Relaxed structures from a DFT study of gaseous PMe3; name: trimethylphosphine

They can include metastable forms and fragments. An ion may have rearranged or come apart. Learned potentials proposed many of the starting structures.

The neutral form of PMe3 (3 C, 9 H and 1 P atoms, singlet), relaxed in ωB97X-D3(BJ):
13
pbc="F F F"
P 0.492 0.37 -0.683
C 1.112 0.559 1.039
H 0.447 0.079 1.775
H 2.115 0.112 1.121
H 1.201 1.628 1.284
C 0.205 -1.446 -0.703
H -0.395 -1.782 0.159
H 1.172 -1.973 -0.69
H -0.317 -1.727 -1.631
C -1.238 0.947 -0.446
H -1.734 0.439 0.397
H -1.817 0.762 -1.363
H -1.243 2.032 -0.26

The cation of PMe3 (3 C, 9 H and 1 P atoms, charge +1, doublet), relaxed in ωB97X-D3(BJ):
13
pbc="F F F"
P -0.229 -0.004 0.475
C -1.079 -1.247 -0.487
H -0.968 -2.232 -0.009
H -0.635 -1.28 -1.498
H -2.146 -0.994 -0.567
C 1.492 -0.402 0.755
H 1.575 -1.395 1.219
H 2.019 -0.407 -0.215
H 1.948 0.353 1.413
C -0.461 1.648 -0.168
H -1.535 1.87 -0.251
H 0.017 2.38 0.5
H 0.002 1.71 -1.168
